Relaxed structures: Cr3N

Films of Cr3N with (11-20) faces were cut to different thicknesses. Each has the bulk's composition, and bare surfaces. The in-plane lattice was held at the bulk's, and all atoms relaxed.

Cr3N (P6322), relaxed in r2SCAN:
{"group": "P6_322", "cell": {"a": 4.633, "c": 4.305}, "sites": [["Cr", "6g", 0, 0.3224, 0], ["N", "2c", "1/3", "2/3", 0.25]]}

Cr3N (P6322), relaxed in r2SCAN+rVV10:
{"group": "P6_322", "cell": {"a": 4.624, "c": 4.294}, "sites": [["Cr", "6g", 0, 0.3219, 0], ["N", "2c", "1/3", "2/3", 0.25]]}

The (11-20) surface of Cr3N (P6322), 4.6 Å film, relaxed in r2SCAN:
16
Lattice="4.3047 0 0 0 8.0245 0 0 0 16.9281" pbc="T T F"
Cr 1.864 2.594 6.819
N 0.833 6.598 6.868
Cr 1.853 4.969 7.009
N 3.281 1.352 7.059
Cr 2.343 7.699 7.104
Cr 4.115 3.031 7.711
Cr 0.276 0.219 7.927
Cr 4.022 5.637 7.981
Cr 2.435 1.624 8.947
Cr 1.877 4.232 9.001
Cr 2.342 7.043 9.217
Cr 4.114 3.686 9.824
Cr 0.299 0.957 9.919
N 3.176 5.364 9.869
N 1.32 2.585 10.06
Cr 0.288 6.606 10.109

The (11-20) surface of Cr3N (P6322), 4.6 Å film, relaxed in PBEsol (doubtful: this method may have relaxed the cell to another structure than the given one):
16
Lattice="4.2896 0 0 0 7.99 0 0 0 16.9281" pbc="T T F"
Cr 1.856 2.61 6.825
Cr 2.352 7.849 6.885
N 3.328 1.479 7.039
Cr 2.092 4.933 7.088
N 1.066 6.542 7.135
Cr 0.185 0.173 7.84
Cr 4.265 2.863 7.922
Cr 4.102 5.512 8.064
Cr 2.333 1.517 8.864
Cr 2.169 6.858 9.006
Cr 1.96 4.168 9.088
Cr 0.053 0.938 9.84
N 1.079 2.547 9.793
N 3.107 5.474 9.889
Cr 4.083 3.854 10.043
Cr 0.288 6.605 10.103

The (11-20) surface of Cr3N (P6322), 6.9 Å film, relaxed in r2SCAN:
24
Lattice="4.3047 0 0 0 8.0245 0 0 0 19.2346" pbc="T T F"
Cr 2.432 5.418 6.754
Cr 1.88 0.196 6.923
Cr 2.198 3.085 6.96
N 3.242 1.434 7.073
N 1.007 6.578 7.133
Cr 0.175 2.516 7.935
Cr 4.246 5.222 7.908
Cr 4.162 7.936 7.927
Cr 2.225 1.223 8.928
Cr 2.171 3.94 8.932
Cr 2.013 6.649 8.952
N 1.076 2.539 9.617
N 3.229 5.362 9.617
Cr 4.232 1.223 10.306
Cr 4.286 3.94 10.302
Cr 0.14 6.649 10.283
Cr 1.977 2.516 11.299
Cr 2.211 5.222 11.327
Cr 2.295 7.936 11.307
N 1.146 6.578 12.102
N 3.215 1.434 12.162
Cr 0.273 0.196 12.311
Cr 4.259 3.085 12.275
Cr 4.025 5.418 12.48

The (11-20) surface of Cr3N (P6322), 6.9 Å film, relaxed in PBEsol:
24
Lattice="4.2896 0 0 0 7.99 0 0 0 19.2346" pbc="T T F"
Cr 2.415 5.393 6.783
Cr 1.857 0.182 6.908
Cr 2.159 3.048 6.956
N 3.208 1.418 7.104
N 0.989 6.547 7.146
Cr 4.255 5.204 7.946
Cr 0.149 2.505 7.957
Cr 4.149 7.91 7.964
Cr 2.217 1.234 8.927
Cr 2.163 3.926 8.923
Cr 2.026 6.632 8.937
N 1.072 2.542 9.617
N 3.217 5.341 9.617
Cr 4.218 1.234 10.307
Cr 4.271 3.926 10.311
Cr 0.119 6.632 10.297
Cr 1.996 2.505 11.277
Cr 2.179 5.204 11.288
Cr 2.285 7.91 11.271
N 3.226 1.418 12.131
N 1.156 6.547 12.089
Cr 0.288 0.182 12.326
Cr 4.276 3.048 12.279
Cr 4.019 5.393 12.451

The (11-20) surface of Cr3N (P6322), 9.2 Å film, relaxed in r2SCAN:
32
Lattice="4.3047 0 0 0 8.0245 0 0 0 21.5411" pbc="T T F"
Cr 2.409 5.472 6.711
Cr 1.917 0.239 6.965
Cr 2.235 3.16 6.973
N 3.285 1.473 7.074
N 0.969 6.614 7.09
Cr 4.279 5.202 7.903
Cr 0.127 2.531 8.029
Cr 4.166 7.919 7.966
Cr 2.197 1.228 8.931
Cr 2.185 3.918 8.909
Cr 2.064 6.598 8.857
N 3.273 5.31 9.583
N 1.099 2.595 9.701
Cr 0.026 6.725 10.206
Cr 4.277 1.25 10.353
Cr 0.012 3.961 10.446
Cr 2.141 7.973 11.095
Cr 2.18 5.262 11.188
Cr 2.126 2.713 11.335
N 1.054 6.608 11.84
N 3.184 1.297 11.958
Cr 4.26 5.24 12.61
Cr 4.272 7.93 12.632
Cr 0.088 2.586 12.684
Cr 2.025 6.543 13.512
Cr 2.178 1.19 13.638
Cr 2.292 3.907 13.575
N 1.183 2.602 14.451
N 3.172 5.485 14.467
Cr 0.235 4.251 14.576
Cr 4.223 7.173 14.568
Cr 4.048 1.46 14.83

The (11-20) surface of Cr3N (P6322), 9.2 Å film, relaxed in PBEsol:
32
Lattice="4.2896 0 0 0 7.99 0 0 0 21.5411" pbc="T T F"
Cr 2.405 5.442 6.739
Cr 1.906 0.196 6.926
Cr 2.166 3.118 6.973
N 3.227 1.459 7.12
N 0.958 6.569 7.115
Cr 4.282 5.194 7.949
Cr 4.171 7.916 7.997
Cr 0.098 2.529 8.052
Cr 2.18 1.243 8.921
Cr 2.176 3.909 8.912
Cr 2.064 6.594 8.868
N 3.252 5.291 9.59
N 1.088 2.589 9.695
Cr 0.014 6.681 10.247
Cr 4.264 1.246 10.355
Cr 0.006 3.944 10.444
Cr 2.139 7.939 11.097
Cr 2.171 5.241 11.186
Cr 2.13 2.686 11.294
N 1.057 6.584 11.846
N 3.182 1.296 11.951
Cr 4.254 5.238 12.62
Cr 4.258 7.904 12.629
Cr 0.081 2.599 12.673
Cr 2.264 3.921 13.544
Cr 2.046 6.524 13.489
Cr 2.153 1.199 13.592
N 1.187 2.574 14.426
N 3.208 5.454 14.422
Cr 0.238 4.191 14.615
Cr 4.268 7.113 14.568
Cr 4.029 1.447 14.802

The (11-20) surface of Cr3N (P6322), 11.5 Å film, relaxed in r2SCAN:
40
Lattice="4.3047 0 0 0 8.0245 0 0 0 23.8476" pbc="T T F"
Cr 2.413 5.477 6.725
Cr 1.894 0.255 6.941
Cr 2.207 3.156 6.957
N 3.27 1.477 7.064
N 0.979 6.626 7.1
Cr 4.269 5.239 7.919
Cr 0.149 2.54 7.986
Cr 4.149 7.929 7.957
Cr 2.191 1.24 8.888
Cr 2.187 3.939 8.898
Cr 2.06 6.626 8.877
N 3.26 5.333 9.588
N 1.079 2.603 9.655
Cr 0.026 6.702 10.299
Cr 0.009 1.212 10.356
Cr 0.001 3.958 10.428
Cr 2.14 7.994 11.112
Cr 2.13 2.688 11.244
Cr 2.194 5.293 11.229
N 3.229 1.295 11.924
N 1.076 6.645 11.924
Cr 0.023 2.688 12.604
Cr 4.263 5.293 12.619
Cr 0.013 7.994 12.736
Cr 2.151 3.958 13.42
Cr 2.143 1.212 13.491
Cr 2.127 6.702 13.548
N 1.074 2.603 14.193
N 3.197 5.333 14.26
Cr 4.27 3.939 14.95
Cr 4.266 1.24 14.959
Cr 0.092 6.626 14.971
Cr 2.003 2.54 15.861
Cr 2.188 5.239 15.928
Cr 2.308 7.929 15.89
N 1.174 6.626 16.748
N 3.187 1.477 16.783
Cr 0.259 0.255 16.907
Cr 4.25 3.156 16.891
Cr 4.044 5.477 17.123

The (11-20) surface of Cr3N (P6322), 11.5 Å film, relaxed in PBEsol:
40
Lattice="4.2896 0 0 0 7.99 0 0 0 23.8476" pbc="T T F"
Cr 2.412 5.431 6.762
Cr 1.894 0.204 6.916
Cr 2.138 3.1 6.96
N 3.221 1.459 7.114
N 0.972 6.576 7.127
Cr 0.114 2.54 8.018
Cr 4.28 5.224 7.971
Cr 4.162 7.922 7.996
Cr 2.176 1.25 8.899
Cr 2.18 3.929 8.905
Cr 2.064 6.616 8.882
N 3.246 5.316 9.602
N 1.074 2.598 9.659
Cr 0.015 6.676 10.324
Cr 0.001 1.227 10.364
Cr 0.005 3.953 10.43
Cr 2.138 7.96 11.122
Cr 2.133 2.678 11.229
Cr 2.178 5.277 11.214
N 3.217 1.296 11.924
N 1.072 6.622 11.924
Cr 0.012 2.678 12.619
Cr 4.257 5.277 12.633
Cr 0.007 7.96 12.725
Cr 2.14 3.953 13.418
Cr 2.143 1.227 13.484
Cr 2.13 6.676 13.523
N 1.071 2.598 14.189
N 3.189 5.316 14.245
Cr 4.259 1.25 14.949
Cr 4.254 3.929 14.943
Cr 0.081 6.616 14.965
Cr 2.031 2.54 15.83
Cr 2.155 5.224 15.877
Cr 2.272 7.922 15.852
N 3.213 1.459 16.734
N 1.173 6.576 16.721
Cr 0.251 0.204 16.932
Cr 0.007 3.1 16.888
Cr 4.023 5.431 17.086

The (11-20) surface of Cr3N (P6322), 11.5 Å film, relaxed in r2SCAN+rVV10:
40
Lattice="4.2948 0 0 0 8.0093 0 0 0 23.8476" pbc="T T F"
Cr 2.409 5.467 6.729
Cr 1.884 0.253 6.94
Cr 2.196 3.151 6.958
N 3.26 1.474 7.069
N 0.974 6.611 7.107
Cr 4.264 5.224 7.931
Cr 0.141 2.54 7.994
Cr 4.139 7.916 7.968
Cr 2.186 1.24 8.894
Cr 2.18 3.933 8.903
Cr 2.055 6.619 8.883
N 3.252 5.324 9.592
N 1.075 2.598 9.658
Cr 0.024 6.69 10.303
Cr 0.008 1.207 10.356
Cr 0.001 3.951 10.434
Cr 2.136 7.977 11.111
Cr 2.126 2.682 11.244
Cr 2.188 5.28 11.229
N 3.221 1.291 11.924
N 1.074 6.631 11.924
Cr 0.021 2.682 12.604
Cr 4.254 5.28 12.618
Cr 0.011 7.977 12.736
Cr 2.147 3.951 13.414
Cr 2.14 1.207 13.492
Cr 2.123 6.69 13.545
N 1.073 2.598 14.189
N 3.19 5.324 14.256
Cr 4.262 3.933 14.944
Cr 4.256 1.24 14.954
Cr 0.092 6.619 14.965
Cr 2.006 2.54 15.853
Cr 2.178 5.224 15.917
Cr 2.303 7.916 15.88
N 1.174 6.611 16.74
N 3.183 1.474 16.778
Cr 0.263 0.253 16.907
Cr 4.247 3.151 16.889
Cr 4.033 5.467 17.118
